Relaxed surfaces of SnTe (P213)

Miller indices refer to the conventional cell with roughly a = 12.9 Å. A slab's termination, or an adsorbate's site, needn't be the most stable one. Unless it was free, the lattice is the bulk crystal's, which may come from another functional.

A (110) slab (64 Sn and 64 Te atoms), relaxed in r2SCAN+rVV10 with the first 78 atoms held:
128
Lattice="12.8033 0 0 0 18.1065 0 0 0 33.2605" pbc="T T F"
Sn 2.752 6.827 11.602
Te 12.092 7.157 11.578
Sn 2.82 11.232 11.554
Sn 9.119 6.978 11.725
Te 5.704 7.28 11.66
Sn 9.983 1.714 12.019
Te 6.514 3.213 12.047
Te 0.112 1.314 12.16
Sn 3.582 2.813 12.188
Te 12.105 15.354 12.547
Sn 2.717 15.655 12.482
Te 5.69 15.476 12.629
Sn 9.154 15.806 12.605
Sn 9.222 11.401 12.653
Te 6.289 11.26 13.053
Te 2.598 9.053 13.514
Sn 0.396 4.527 13.807
Sn 12.475 9.101 13.781
Te 10.262 4.056 13.85
Te 2.541 13.063 13.896
Sn 6.73 0.586 14.319
Te 3.804 0.853 14.367
Sn 6.778 5.058 14.367
Te 9.08 8.315 14.367
Sn 12.407 13.019 14.367
Sn 0.134 17.481 14.426
Te 3.832 5.109 14.791
Sn 6.026 13.58 14.899
Te 8.971 14.004 14.949
Sn 6.268 8.994 14.992
Te 10.125 0 15.106
Te 0.033 6.817 15.67
Te 0.698 2.707 16.141
Sn 2.8 15.596 16.193
Te 7.113 2.789 16.263
Sn 10.086 2.641 16.442
Sn 10.003 6.353 16.383
Sn 3.649 2.765 16.593
Te 6.369 16.804 16.603
Sn 10.051 10.815 16.667
Te 12.771 14.883 16.657
Sn 3.685 10.938 16.819
Sn 3.601 7.227 16.878
Te 0.711 10.791 16.997
Te 7.1 10.873 17.12
Sn 9.202 16.091 17.067
Te 6.434 6.763 17.591
Te 3.723 13.58 18.155
Sn 12.669 4.585 18.268
Te 2.57 17.683 18.311
Sn 12.427 0 18.362
Te 10.234 8.471 18.47
Sn 6.536 14.205 18.835
Sn 6.005 0.56 18.894
Te 2.679 5.265 18.894
Sn 0.376 8.522 18.894
Te 10.206 12.727 18.894
Sn 0.329 12.994 18.941
Te 8.942 0.517 19.364
Te 3.861 9.524 19.41
Sn 6.073 4.479 19.48
Sn 6.798 9.053 19.454
Te 8.999 4.527 19.747
Te 12.691 2.32 20.208
Sn 2.82 2.179 20.607
Te 12.092 16.21 20.631
Sn 2.752 15.88 20.655
Te 5.704 16.333 20.713
Sn 9.119 16.032 20.779
Sn 9.983 10.767 21.072
Te 6.514 12.266 21.1
Te 0.112 10.367 21.214
Sn 3.582 11.866 21.242
Sn 2.717 6.601 21.535
Te 12.105 6.3 21.601
Sn 9.222 2.348 21.706
Te 5.69 6.423 21.682
Sn 9.154 6.753 21.658
Sn 2.698 6.485 7.197
Te 12.695 5.89 7.573
Sn 3.547 1.847 7.817
Sn 9.928 1.779 7.779
Te 0.523 1.871 7.946
Te 6.909 1.986 8.038
Sn 3.49 16.5 8.224
Te 6.317 15.874 8.382
Te 3.741 4.463 9.092
Sn 12.453 8.613 9.07
Te 2.614 8.605 9.254
Te 10.083 17.516 9.429
Sn 6.729 4.637 9.482
Sn 0.174 17.727 9.758
Te 10.159 3.763 9.923
Sn 0.291 4.118 9.851
Sn 12.486 14.036 9.865
Te 2.663 14.265 9.891
Sn 6.876 0.073 10.218
Te 8.941 9.552 10.317
Sn 6.074 13.687 10.344
Te 3.785 0.393 10.381
Sn 6.001 9.808 10.394
Te 9.016 13.588 10.676
Te 12.734 11.384 11.004
Te 6.333 2.196 22.257
Te 2.614 18.099 22.584
Sn 12.402 3.772 22.866
Te 2.539 4.028 22.943
Te 10.186 13.187 22.88
Sn 12.476 17.999 22.916
Sn 0.475 13.507 23.043
Te 3.758 9.817 23.338
Sn 6.692 9.462 23.409
Te 9.064 17.421 23.369
Sn 6.084 17.651 23.395
Sn 6.576 13.96 23.503
Sn 0.327 8.943 23.779
Te 3.681 14.171 23.832
Te 9.016 4.975 24.006
Sn 6.051 4.967 24.191
Te 10.143 9.117 24.168
Te 12.719 15.812 24.879
Sn 9.892 15.187 25.037
Te 0.507 11.594 25.223
Te 6.925 11.709 25.315
Sn 9.949 11.733 25.444
Sn 3.527 11.801 25.482
Te 6.293 7.69 25.687
Sn 9.1 7.095 26.064

A (110) slab (64 Sn and 64 Te atoms), relaxed in r2SCAN+rVV10 with the first 68 atoms held:
128
Lattice="12.8033 0 0 0 18.1065 0 0 0 32.3326" pbc="T T F"
Sn 9.983 1.714 11.555
Te 6.514 3.213 11.583
Te 0.112 1.314 11.696
Sn 3.582 2.813 11.724
Sn 2.717 15.655 12.018
Te 12.105 15.354 12.083
Sn 9.154 15.806 12.141
Sn 9.222 11.401 12.189
Te 5.69 15.476 12.165
Te 6.289 11.26 12.589
Te 2.598 9.053 13.05
Sn 0.396 4.527 13.343
Sn 12.475 9.101 13.317
Te 10.262 4.056 13.386
Te 2.541 13.063 13.432
Sn 6.73 0.586 13.855
Te 3.804 0.853 13.903
Sn 6.778 5.058 13.903
Te 9.08 8.315 13.903
Sn 12.407 13.019 13.903
Sn 0.134 17.481 13.962
Te 3.832 5.109 14.327
Sn 6.026 13.58 14.435
Sn 6.268 8.994 14.528
Te 8.971 14.004 14.485
Te 10.125 0 14.642
Te 0.033 6.817 15.206
Te 0.698 2.707 15.677
Sn 2.8 15.596 15.729
Te 7.113 2.789 15.799
Sn 10.003 6.353 15.919
Sn 10.086 2.641 15.978
Sn 3.649 2.765 16.129
Te 6.369 16.804 16.139
Sn 10.051 10.815 16.203
Te 12.771 14.883 16.193
Sn 3.601 7.227 16.414
Sn 3.685 10.938 16.355
Te 0.711 10.791 16.533
Sn 9.202 16.091 16.603
Te 7.1 10.873 16.656
Te 6.434 6.763 17.127
Te 3.723 13.58 17.691
Sn 12.669 4.585 17.804
Te 2.57 17.683 17.847
Sn 12.427 0 17.898
Te 10.234 8.471 18.006
Sn 6.005 0.56 18.43
Te 2.679 5.265 18.43
Sn 0.376 8.522 18.43
Te 10.206 12.727 18.43
Sn 6.536 14.205 18.371
Sn 0.329 12.994 18.478
Te 8.942 0.517 18.9
Te 3.861 9.524 18.946
Sn 6.073 4.479 19.016
Sn 6.798 9.053 18.99
Te 8.999 4.527 19.283
Te 12.691 2.32 19.744
Sn 2.82 2.179 20.144
Sn 2.752 15.88 20.191
Te 12.092 16.21 20.167
Te 5.704 16.333 20.249
Sn 9.119 16.032 20.315
Sn 9.983 10.767 20.608
Te 6.514 12.266 20.636
Te 0.112 10.367 20.75
Sn 3.582 11.866 20.778
Sn 10.042 1.677 7.149
Te 12.774 5.928 7.064
Te 0.683 1.776 7.393
Sn 3.747 1.851 7.381
Te 7.041 1.921 7.557
Sn 3.474 16.528 7.78
Te 6.309 15.862 7.921
Te 3.811 4.535 8.371
Sn 10.394 6.377 8.484
Sn 12.672 8.854 8.689
Te 2.728 8.68 8.835
Te 10.181 17.518 8.908
Sn 6.66 4.563 8.969
Sn 0.647 4.059 9.215
Sn 0.266 17.728 9.295
Te 10.38 3.589 9.351
Sn 12.524 14.11 9.388
Te 2.688 14.243 9.431
Sn 6.934 0.029 9.76
Te 8.921 9.584 9.865
Sn 5.972 9.835 9.935
Sn 6.071 13.68 9.885
Te 3.876 0.368 9.971
Te 9.015 13.591 10.211
Te 12.639 11.415 10.556
Sn 2.74 11.079 10.906
Te 12.084 7.127 11.041
Sn 2.793 6.828 11.063
Te 5.754 7.269 11.193
Sn 8.865 7.019 11.284
Sn 2.464 6.561 21.048
Te 12.156 6.31 21.14
Te 5.682 6.453 21.292
Sn 9.194 6.752 21.27
Sn 9.141 2.501 21.427
Te 6.238 2.165 21.776
Te 2.614 18.096 22.122
Sn 12.373 3.745 22.398
Te 10.278 13.212 22.362
Sn 12.473 18.006 22.447
Te 2.52 3.996 22.468
Sn 0.532 13.551 22.572
Te 9.089 17.443 22.901
Sn 6.122 17.576 22.944
Te 3.978 9.991 22.981
Sn 6.667 13.959 23.038
Sn 7.048 9.52 23.118
Sn 0.259 9.017 23.364
Te 3.779 14.168 23.424
Te 9.13 4.9 23.498
Sn 6.271 4.726 23.644
Sn 3.992 7.203 23.848
Te 10.213 9.045 23.962
Te 12.711 15.824 24.412
Sn 9.876 15.158 24.553
Te 0.64 11.659 24.776
Te 7.085 11.803 24.939
Sn 10.148 11.729 24.952
Sn 3.64 11.903 25.184
Te 6.372 7.652 25.268

A (100) slab (32 Sn and 32 Te atoms), relaxed in r2SCAN+rVV10 with the first 16 atoms held:
64
Lattice="12.8033 0 0 0 12.8033 0 0 0 26.3219" pbc="T T F"
Te 7.113 0.112 12.53
Te 0.698 12.771 12.501
Te 2.679 3.723 12.639
Te 3.804 10.206 12.558
Sn 12.669 2.8 12.677
Sn 6.73 9.983 12.713
Sn 10.086 0.134 12.76
Sn 3.649 0.329 12.78
Sn 9.154 6.73 13.542
Sn 6.073 3.582 13.609
Sn 2.717 6.536 13.562
Sn 0.134 9.202 13.645
Te 10.125 10.125 13.683
Te 8.999 3.804 13.764
Te 12.105 6.369 13.821
Te 5.69 6.514 13.792
Te 9.241 2.711 7.248
Te 10.319 8.989 7.189
Sn 9.929 5.912 7.288
Te 6.992 6.467 7.281
Te 0.609 6.064 7.364
Sn 6.561 3.565 7.573
Sn 0.381 9.002 7.575
Sn 3.486 5.627 7.73
Te 6.562 10.179 9.29
Te 0.04 2.659 9.462
Sn 6.874 0.264 9.621
Sn 3.678 10.051 9.641
Sn 0.351 12.537 9.613
Te 3.818 0.641 9.787
Sn 3.536 3.501 9.908
Te 10.215 12.174 9.922
Sn 9.977 2.746 10.016
Sn 9.941 9.205 10.046
Te 10.109 5.764 10.22
Sn 6.758 6.925 10.175
Te 3.791 7.11 10.167
Sn 0.247 5.978 10.31
Te 6.367 3.907 10.541
Te 0.101 8.995 10.526
Te 12.703 2.593 15.796
Te 6.436 10.309 15.781
Sn 12.556 12.379 16.012
Sn 6.045 0.524 16.146
Te 2.694 12.165 16.102
Te 9.013 0.708 16.155
Sn 2.863 2.803 16.276
Sn 2.826 9.147 16.306
Te 2.588 5.773 16.4
Sn 9.267 9.903 16.414
Te 8.985 7.043 16.535
Sn 9.125 3.649 16.681
Sn 12.452 6.135 16.709
Sn 5.929 6.666 16.701
Te 12.763 9.061 16.86
Te 6.242 3.778 17.032
Sn 9.317 12.029 18.592
Sn 12.422 2.6 18.747
Sn 6.242 9.966 18.749
Te 5.811 0.065 19.041
Sn 2.874 12.314 19.034
Te 12.194 12.465 18.958
Te 2.484 2.587 19.133
Te 3.563 9.113 19.074

A (201) slab (64 Sn and 64 Te atoms), relaxed in r2SCAN+rVV10 with the first 54 atoms held:
128
Lattice="12.8033 0 0 0 28.629 0 0 0 26.4398" pbc="T T F"
Te 10.125 21.705 11.058
Te 12.092 10.202 11.174
Te 5.704 10.344 11.213
Te 0.698 24.601 11.184
Te 6.434 0.278 11.277
Sn 2.752 9.897 11.301
Te 6.289 14.561 11.276
Te 7.113 24.717 11.274
Sn 9.119 10.079 11.37
Te 2.541 16.538 11.505
Sn 10.086 24.634 11.49
Te 10.234 2.176 11.571
Sn 3.649 24.799 11.595
Sn 0.376 2.358 11.957
Sn 12.407 16.646 11.966
Te 3.861 3.473 12.13
Te 8.971 17.764 12.207
Sn 6.798 3.04 12.32
Sn 6.026 17.346 12.293
Te 2.598 12.613 12.411
Sn 12.475 12.743 12.649
Sn 12.669 27.056 12.608
Te 6.514 6.608 12.866
Sn 2.8 19.667 12.884
Te 6.369 20.943 12.891
Te 2.679 27.898 12.986
Sn 3.582 6.274 13.127
Sn 9.983 5.178 13.313
Te 9.08 12.182 13.453
Te 12.771 19.138 13.549
Te 0.112 4.843 13.574
Sn 9.202 20.413 13.556
Sn 6.268 13.025 13.832
Sn 6.073 27.337 13.791
Te 8.999 27.467 14.029
Sn 0.396 8.411 14.12
Sn 12.427 22.735 14.147
Te 2.57 22.317 14.233
Te 10.262 7.979 14.31
Sn 6.778 9.093 14.483
Sn 6.005 23.435 14.474
Sn 10.051 15.282 14.845
Te 3.832 9.275 14.869
Sn 3.685 15.447 14.95
Te 8.942 23.542 14.934
Sn 2.717 1.372 15.07
Sn 9.154 1.555 15.139
Te 12.105 1.107 15.227
Te 0.033 11.173 15.163
Te 0.711 15.363 15.166
Te 12.691 25.52 15.164
Te 5.69 1.249 15.266
Te 7.1 15.48 15.256
Te 3.723 18.375 15.382
Te 6.485 23.877 7.008
Sn 2.684 8.206 7.202
Sn 3.634 23.993 7.574
Te 9.17 0.796 7.681
Te 12.732 7.704 7.796
Te 8.943 16.039 8.229
Sn 12.463 10.902 8.358
Sn 6.534 1.408 8.457
Te 2.627 10.887 8.519
Sn 0.254 25.728 8.516
Sn 6.072 15.833 8.609
Te 10.214 24.926 8.625
Sn 7.136 26.191 8.728
Sn 10.06 3.726 9.114
Te 8.928 11.878 9.055
Te 12.57 13.996 9.123
Sn 6.031 12.373 9.223
Te 3.975 26.466 9.167
Sn 3.645 4.01 9.264
Sn 9.239 18.714 9.442
Te 0.659 3.956 9.495
Te 7.087 4.083 9.539
Te 12.154 18.268 9.458
Sn 6.813 22.337 9.541
Te 3.788 6.927 9.627
Te 5.748 18.595 9.598
Te 0.036 28.395 9.589
Sn 2.566 14.005 9.855
Sn 2.849 18.922 9.886
Te 3.882 22.304 9.977
Sn 6.64 7.623 10.124
Sn 10.001 28.148 10.13
Sn 9.898 14.309 10.447
Sn 0.302 6.724 10.5
Sn 3.539 0.607 10.562
Te 10.195 6.366 10.659
Sn 0.032 20.672 10.988
Sn 6.434 19.408 15.451
Te 3.794 5.085 15.781
Sn 6.704 4.727 15.94
Sn 9.94 10.844 15.878
Sn 3.496 25.771 15.993
Sn 0.238 3.829 16.315
Sn 3.599 11.933 16.31
Te 10.283 17.777 16.463
Sn 9.25 21.159 16.553
Sn 8.967 26.075 16.585
Te 10.19 4.525 16.812
Te 12.149 21.485 16.841
Te 0.685 7.369 16.9
Te 7.06 7.495 16.945
Te 6.437 11.685 16.851
Sn 0.411 17.744 16.899
Sn 2.837 21.367 16.998
Te 5.752 21.812 16.982
Sn 10.047 7.441 17.176
Sn 12.432 27.707 17.217
Sn 3.658 7.726 17.326
Te 10.377 13.615 17.272
Te 6.169 26.085 17.317
Te 2.527 28.203 17.385
Sn 0.734 13.889 17.712
Te 3.812 15.155 17.815
Sn 12.474 24.247 17.831
Te 9.029 0.565 17.92
Sn 6.656 14.352 17.924
Sn 0.133 10.044 17.983
Sn 6.061 0.55 18.081
Te 2.541 24.042 18.211
Te 6.33 3.748 18.644
Te 2.769 10.656 18.759
Sn 10.036 16.088 18.866
Sn 9.085 3.246 19.238
Te 0.084 16.204 19.432

A (210) slab (64 Sn and 64 Te atoms), relaxed in r2SCAN+rVV10 with the first 64 atoms held:
128
Lattice="12.8033 0 0 0 28.629 0 0 0 28.3106" pbc="T T F"
Sn 6.778 0.504 11.461
Te 6.369 22.391 11.57
Sn 9.222 7.064 11.84
Sn 6.798 14.137 11.824
Sn 9.202 21.568 11.785
Te 3.832 0.418 11.879
Te 2.598 4.564 11.915
Te 3.861 14.598 11.931
Te 3.723 18.842 12.023
Sn 12.475 4.525 12.183
Te 6.289 6.803 12.175
Te 0.698 26.342 12.4
Te 9.08 3.594 12.49
Te 10.206 17.8 12.454
Te 7.113 26.381 12.542
Sn 0.329 18.037 12.584
Sn 10.086 26.184 12.665
Sn 3.649 26.253 12.847
Sn 6.536 19.221 12.866
Te 12.105 10.847 12.99
Sn 2.717 11.153 13.023
Te 5.69 10.937 13.106
Sn 9.154 11.258 13.188
Te 0.033 1.761 13.253
Sn 6.268 4.041 13.299
Te 2.541 8.247 13.545
Te 2.57 22.685 13.469
Sn 12.427 23.071 13.651
Sn 10.003 1.095 13.782
Te 0.112 14.827 13.909
Sn 9.983 15.252 13.901
Sn 12.407 8.057 13.978
Sn 6.005 23.435 14.332
Sn 3.582 16.24 14.409
Te 6.514 16.665 14.402
Sn 3.601 1.768 14.528
Sn 6.026 8.421 14.66
Te 8.971 8.807 14.842
Te 8.942 23.244 14.765
Sn 12.669 27.451 15.012
Te 6.434 1.102 15.058
Sn 2.752 20.234 15.123
Te 12.092 20.555 15.204
Sn 9.119 20.339 15.288
Te 5.704 20.645 15.321
Sn 0.134 12.271 15.445
Sn 10.051 5.238 15.463
Sn 3.685 5.307 15.646
Sn 6.73 13.454 15.727
Te 0.711 5.111 15.769
Te 2.679 27.898 15.82
Te 7.1 5.15 15.911
Te 3.804 13.692 15.856
Te 12.691 24.689 16.135
Sn 6.073 26.967 16.128
Te 10.125 12.649 16.287
Te 10.234 2.444 16.432
Te 10.262 16.894 16.379
Te 8.999 26.928 16.396
Sn 2.8 9.924 16.525
Sn 0.396 17.355 16.487
Sn 2.82 24.428 16.47
Te 12.771 9.101 16.74
Sn 0.376 2.358 16.85
Sn 7.164 2.24 7.73
Te 2.498 5.507 7.794
Sn 12.432 5.996 8.006
Te 6.585 28.197 8.65
Te 8.911 6.017 8.993
Sn 3.654 27.927 9.117
Sn 5.98 6.442 9.246
Te 6.332 12.638 9.232
Sn 3.516 13.326 9.274
Sn 2.725 3.102 9.39
Te 12.09 3.4 9.42
Sn 9.231 3.241 9.659
Te 5.642 3.564 9.789
Sn 9.825 16.555 9.848
Sn 3.734 16.772 9.944
Te 0.609 16.616 10.023
Te 2.66 10.673 10.102
Sn 12.517 10.821 10.071
Sn 7.115 24.824 10.095
Te 3.918 25.251 10.114
Te 12.689 7.694 10.415
Sn 6.06 9.967 10.387
Sn 2.766 7.154 10.499
Te 6.936 16.759 10.507
Te 8.998 9.739 10.653
Te 10.168 24.047 10.651
Te 10.191 28.352 10.71
Sn 0.262 0.152 10.813
Te 10.06 13.82 10.804
Sn 2.593 21.362 10.828
Sn 0.146 13.993 11.119
Te 12.625 20.618 11.202
Te 6.223 10.874 17.109
Sn 6.548 17.499 17.191
Sn 6.663 2.711 17.497
Sn 8.995 10.13 17.483
Te 3.658 17.672 17.507
Te 3.789 3.14 17.601
Te 3.767 7.445 17.66
Te 2.596 21.753 17.657
Te 0.534 14.733 17.803
Sn 9.168 24.338 17.812
Sn 12.462 21.525 17.924
Te 6.287 23.797 17.896
Te 10.32 6.241 18.197
Sn 0.714 6.668 18.215
Sn 6.115 20.671 18.239
Te 9.061 20.819 18.209
Te 7.01 14.875 18.287
Sn 10.135 14.72 18.366
Sn 3.423 14.937 18.463
Te 12.044 27.928 18.522
Sn 2.829 28.251 18.651
Te 5.688 28.092 18.89
Sn 9.127 28.389 18.92
Sn 9.917 18.165 19.036
Te 12.733 18.854 19.079
Sn 12.381 25.05 19.065
Sn 10.056 3.565 19.193
Te 2.509 25.475 19.318
Te 0.184 3.295 19.661
Sn 6.031 25.496 20.304
Te 8.899 25.985 20.516
Sn 0.763 0.623 20.58

A (111) slab (64 Sn and 64 Te atoms), relaxed in r2SCAN+rVV10 with the first 64 atoms held:
128
Lattice="18.1065 0 0 9.0533 15.6807 0 0 0 29.8576" pbc="T T F"
Te 20.003 8.87 11.555
Te 15.786 9.604 11.555
Te 18.53 12.888 11.555
Te 18.845 4.8 12.093
Te 12.841 12.641 12.093
Te 22.633 13.92 12.093
Te 10.356 1.296 12.354
Te 4.997 6.064 12.354
Te 11.806 8.321 12.354
Te 6.264 2.1 12.506
Te 13.156 4.375 12.506
Te 7.739 9.206 12.506
Te 2.29 0.779 13.198
Te 16.287 1.594 13.198
Te 8.583 13.308 13.198
Te 9.053 5.227 13.3
Sn 18.059 7.911 13.575
Sn 20.333 11.684 13.575
Sn 15.928 11.767 13.575
Sn 14.14 7.517 14.014
Sn 22.633 8.487 14.014
Sn 17.546 15.357 14.014
Sn 12.954 0.143 14.272
Sn 2.7 4.39 14.272
Sn 11.505 11.147 14.272
Sn 11.069 3.341 14.368
Sn 6.412 4.424 14.368
Sn 9.679 7.916 14.368
Sn 16.345 4.265 14.532
Sn 24.347 12.022 14.532
Sn 13.628 15.074 14.532
Sn 0 0 14.929
Te 18.107 10.454 15.046
Te 20.343 7.115 15.326
Te 14.097 10.187 15.326
Te 19.88 14.06 15.326
Te 8.537 1.803 16.094
Te 18.689 3.373 16.109
Te 12.277 6.492 16.094
Te 6.346 7.386 16.094
Te 11.684 13.49 16.109
Te 23.947 14.498 16.109
Te 4.527 1.629 16.439
Te 14.433 3.106 16.439
Te 8.2 10.946 16.439
Te 16.369 6.903 16.801
Te 22.051 10.724 16.801
Te 15.9 13.734 16.801
Sn 9.053 5.227 17.288
Sn 11.128 1.13 17.351
Sn 4.468 5.479 17.351
Sn 11.564 9.072 17.351
Sn 2.3 0.651 18.089
Sn 16.393 1.667 18.089
Sn 8.467 13.363 18.089
Sn 6.705 0.679 18.168
Sn 14.166 5.467 18.168
Sn 18.638 5.534 18.156
Sn 6.288 9.535 18.168
Sn 13.58 12.453 18.156
Sn 22.101 13.374 18.156
Sn 19.933 9.331 18.372
Sn 16.221 9.433 18.372
Sn 18.165 12.597 18.372
Sn 6.006 1.352 7.466
Sn 13.933 4.526 7.466
Sn 7.221 9.803 7.466
Te 17.699 7.17 8.55
Te 21.154 11.743 8.55
Te 15.467 12.448 8.55
Te 11.711 3.153 8.677
Te 5.929 3.962 8.677
Te 9.52 8.565 8.677
Te 8.294 0.414 9.009
Te 13.601 6.976 9.009
Te 5.264 8.291 9.009
Te 4.055 0.179 9.45
Te 15.924 3.423 9.45
Te 7.18 12.08 9.45
Sn 18.107 10.454 9.669
Sn 20.153 6.431 9.907
Sn 13.599 10.693 9.907
Sn 20.567 14.238 9.907
Sn 8.341 2.93 10.524
Sn 11.398 5.759 10.524
Sn 7.42 6.992 10.524
Sn 15.962 6.255 10.639
Sn 22.815 10.696 10.639
Sn 15.543 14.411 10.639
Sn 13.532 2.091 10.682
Sn 4.098 2.917 10.682
Sn 9.53 10.673 10.682
Sn 18.187 2.171 11.051
Sn 10.894 14.526 11.051
Sn 25.239 14.664 11.051
Te 10.918 3.634 19.077
Te 6.741 4.409 19.077
Te 9.5 7.638 19.077
Te 21.993 7.473 19.471
Te 13.582 8.578 19.471
Te 18.744 15.31 19.471
Te 14.006 0.906 19.776
Te 2.835 3.099 19.776
Te 10.319 11.676 19.776
Te 16.789 3.917 19.96
Te 24.427 12.581 19.96
Te 13.104 14.864 19.96
Te 17.586 8.009 20.544
Te 20.485 11.225 20.544
Te 16.249 12.128 20.544
Te 0 0 20.806
Sn 20.416 5.795 21.149
Sn 12.918 10.783 21.149
Sn 20.986 14.783 21.149
Sn 5.417 2.719 21.171
Sn 9.062 2.671 21.187
Sn 13.043 3.332 21.171
Sn 6.835 6.497 21.187
Sn 11.262 6.513 21.187
Sn 8.699 9.63 21.171
Sn 18.767 2.728 21.749
Sn 11.085 13.745 21.749
Sn 24.467 14.889 21.749
Sn 18.107 10.454 22.039
Te 9.053 5.227 22.678
Te 11.303 1.587 22.769
Te 4.777 5.098 22.769
Te 11.08 8.995 22.769
